Relaxed structures: P63/mmc ScAl3C3(0001) on P42/mnm MgF2(110)

4 cells of ScAl3C3(0001) on 2 of MgF2(110), with [01-10] along [001]; the film is strained by +4.6% and −3.0% in the plane and −0.2% along its normal. The learned potential PET-MAD placed the film on the substrate, for up to three pairs of terminations. DFT then relaxed up to 6 Å on each side of the interface, with the rest of the substrate held and the rest of the film rigid, and the same atoms of each slab alone.

The interface (36 Al, 36 C, 48 F, 24 Mg and 12 Sc atoms), relaxed in r2SCAN+rVV10:
156
Lattice="6.0533 0 0 0 6.4861 0 0 0 57.6" pbc="T T F"
F 3.024 0.006 6.626
F 6.051 0.006 6.626
Mg 1.512 0.001 7.776
Mg 4.538 0.001 7.776
F 1.515 2.018 7.824
F 4.542 2.018 7.824
F 1.515 4.469 7.813
F 4.542 4.469 7.813
Mg 0.002 3.244 8.031
Mg 3.028 3.244 8.031
F 3.025 6.482 9.182
F 6.051 6.482 9.182
F 0 3.248 9.939
F 3.027 3.248 9.939
Mg 0 0 11.155
Mg 3.027 0 11.155
F 1.514 1.288 11.188
F 4.54 1.288 11.188
Mg 1.513 3.245 11.236
Mg 4.54 3.245 11.236
F 1.514 5.201 11.193
F 4.541 5.201 11.193
F 0 3.243 12.486
F 3.027 3.243 12.486
F 0 0 13.17
F 3.027 0 13.17
Mg 1.513 0 14.449
Mg 4.54 0 14.449
F 1.513 1.963 14.449
F 4.54 1.963 14.449
Mg 0 3.243 14.449
Mg 3.027 3.243 14.449
F 1.513 4.523 14.449
F 4.54 4.523 14.449
F 0 0 15.729
F 3.027 0 15.729
F 0 3.243 16.413
F 3.027 3.243 16.413
Mg 0 0 17.692
Mg 3.027 0 17.692
F 1.513 1.28 17.692
F 4.54 1.28 17.692
Mg 1.513 3.243 17.692
Mg 4.54 3.243 17.692
F 1.513 5.206 17.692
F 4.54 5.206 17.692
F 0 3.243 18.972
F 3.027 3.243 18.972
F 0 0 19.656
F 3.027 0 19.656
Mg 1.476 0.004 20.944
F 1.531 1.969 20.925
Mg 3.013 3.25 20.944
F 1.53 4.528 20.916
Mg 4.581 0.006 20.962
F 4.535 1.99 21.031
Mg 0.03 3.249 20.961
F 4.536 4.508 21.028
F 0.011 0.003 22.196
F 3.015 0.008 22.199
F 0.148 3.269 22.959
F 2.935 3.27 22.983
Mg 4.584 3.288 23.99
Mg 3.024 0.044 24.053
Mg 1.54 3.285 24.513
F 4.384 1.344 24.558
F 4.386 5.23 24.555
F 1.705 1.294 24.817
F 1.706 5.277 24.813
F 5.866 3.288 25.471
F 3.294 3.291 25.566
Mg 1.425 0.05 26.526
Sc 4.405 1.771 26.738
Sc 4.405 4.817 26.737
C 5.461 0.051 27.709
C 2.452 1.614 27.919
C 2.452 4.976 27.917
C 5.261 3.295 28.166
Al 0.496 1.69 28.571
Al 0.495 4.9 28.571
Al 3.364 0.052 28.698
Al 3.192 3.295 28.679
Al 5.33 3.296 30.394
C 0.385 1.675 30.612
C 0.385 4.918 30.612
C 3.438 0.053 30.674
Al 5.395 0.053 30.74
Al 2.339 1.664 30.733
C 3.366 3.296 30.669
Al 2.339 4.929 30.734
Al 3.398 0.055 32.649
Al 0.371 1.676 32.649
Al 3.398 3.298 32.649
Al 0.371 4.919 32.649
C 5.396 0.055 33.35
C 2.369 1.677 33.35
C 5.396 3.298 33.35
C 2.369 4.92 33.35
Sc 1.411 0.056 34.81
Sc 4.438 1.677 34.81
Sc 1.411 3.299 34.81
Sc 4.438 4.92 34.81
C 3.481 0.055 36.272
C 0.454 1.676 36.272
C 3.481 3.298 36.272
C 0.454 4.919 36.272
Al 5.479 0.054 36.971
Al 2.452 1.676 36.971
Al 5.479 3.298 36.971
Al 2.452 4.919 36.971
Al 3.5 0.054 38.973
C 5.458 0.054 38.975
Al 0.473 1.675 38.973
C 2.432 1.676 38.975
Al 3.5 3.297 38.973
C 5.458 3.297 38.975
Al 0.473 4.918 38.973
C 2.432 4.919 38.975
Al 5.478 0.054 40.979
Al 2.452 1.676 40.979
Al 5.478 3.297 40.979
Al 2.452 4.919 40.979
C 3.48 0.054 41.68
C 0.453 1.675 41.68
C 3.48 3.297 41.68
C 0.453 4.918 41.68
Sc 1.413 0.056 43.141
Sc 4.439 1.677 43.141
Sc 1.413 3.299 43.141
Sc 4.439 4.92 43.141
C 5.396 0.055 44.604
C 2.369 1.677 44.604
C 5.396 3.298 44.604
C 2.369 4.92 44.604
Al 3.398 0.056 45.303
Al 0.371 1.678 45.303
Al 3.398 3.299 45.303
Al 0.371 4.921 45.303
Al 5.364 0.054 47.231
Al 5.364 3.297 47.231
C 0.391 1.675 47.262
C 0.391 4.918 47.262
C 3.418 0.052 47.366
Al 2.358 1.674 47.446
C 3.418 3.295 47.366
Al 2.358 4.917 47.446
Al 0.213 1.677 49.206
Al 0.213 4.92 49.206
Al 3.554 0.052 49.479
Al 3.554 3.295 49.479
C 5.506 0.055 49.943
C 5.506 3.298 49.943
C 2.259 1.677 49.992
C 2.259 4.92 49.992
Sc 1.255 0.058 51.074
Sc 1.255 3.301 51.074

The strained slab of P63/mmc ScAl3C3(0001) alone (36 Al, 36 C and 12 Sc atoms), relaxed in r2SCAN+rVV10:
84
Lattice="6.0533 0 0 0 6.4861 0 0 0 38.4" pbc="T T F"
Sc 4.479 1.735 7.076
Sc 4.367 4.978 7.167
C 5.442 0.113 8.142
C 2.606 1.735 8.117
C 5.442 3.357 8.142
C 2.6 4.978 8.412
Al 0.678 1.735 8.724
Al 0.626 4.978 8.742
Al 3.396 0.178 8.986
Al 3.396 3.292 8.986
Al 5.514 0.114 10.839
C 0.534 1.735 10.835
Al 5.514 3.355 10.839
C 0.515 4.978 10.849
Al 2.483 4.978 10.802
C 3.551 0.128 10.947
C 3.551 3.341 10.947
Al 2.475 1.735 11.065
Al 3.534 0.113 12.907
Al 0.507 1.735 12.907
Al 3.534 3.356 12.907
Al 0.507 4.978 12.907
C 5.532 0.114 13.609
C 2.506 1.735 13.609
C 5.532 3.357 13.609
C 2.506 4.978 13.609
Sc 1.547 0.114 15.068
Sc 4.574 1.736 15.068
Sc 1.547 3.357 15.068
Sc 4.574 4.979 15.068
C 3.617 0.113 16.53
C 0.59 1.735 16.53
C 3.617 3.356 16.53
C 0.59 4.978 16.53
Al 5.615 0.113 17.229
Al 2.588 1.734 17.229
Al 5.615 3.356 17.229
Al 2.588 4.978 17.229
Al 3.636 0.112 19.231
C 5.594 0.113 19.233
Al 0.609 1.734 19.231
C 2.568 1.734 19.233
Al 3.636 3.355 19.231
C 5.594 3.356 19.233
Al 0.609 4.977 19.231
C 2.568 4.977 19.233
Al 5.614 0.113 21.237
Al 2.588 1.734 21.237
Al 5.614 3.356 21.237
Al 2.588 4.977 21.237
C 3.616 0.112 21.938
C 0.589 1.734 21.938
C 3.616 3.355 21.938
C 0.589 4.977 21.938
Sc 1.549 0.114 23.399
Sc 4.575 1.736 23.399
Sc 1.549 3.357 23.399
Sc 4.575 4.979 23.399
C 5.532 0.113 24.862
C 2.505 1.735 24.862
C 5.532 3.356 24.862
C 2.505 4.978 24.862
Al 3.534 0.115 25.561
Al 0.507 1.736 25.561
Al 3.534 3.357 25.561
Al 0.507 4.979 25.561
Al 5.5 0.113 27.489
C 0.527 1.734 27.52
Al 5.5 3.356 27.489
C 0.527 4.977 27.52
C 3.554 0.111 27.624
C 3.554 3.354 27.624
Al 2.494 1.733 27.704
Al 2.494 4.976 27.704
Al 0.349 1.735 29.464
Al 0.349 4.978 29.464
Al 3.69 0.11 29.737
Al 3.69 3.353 29.737
C 5.643 0.113 30.201
C 5.643 3.356 30.201
C 2.396 1.735 30.25
C 2.396 4.978 30.25
Sc 1.392 0.116 31.332
Sc 1.392 3.359 31.332
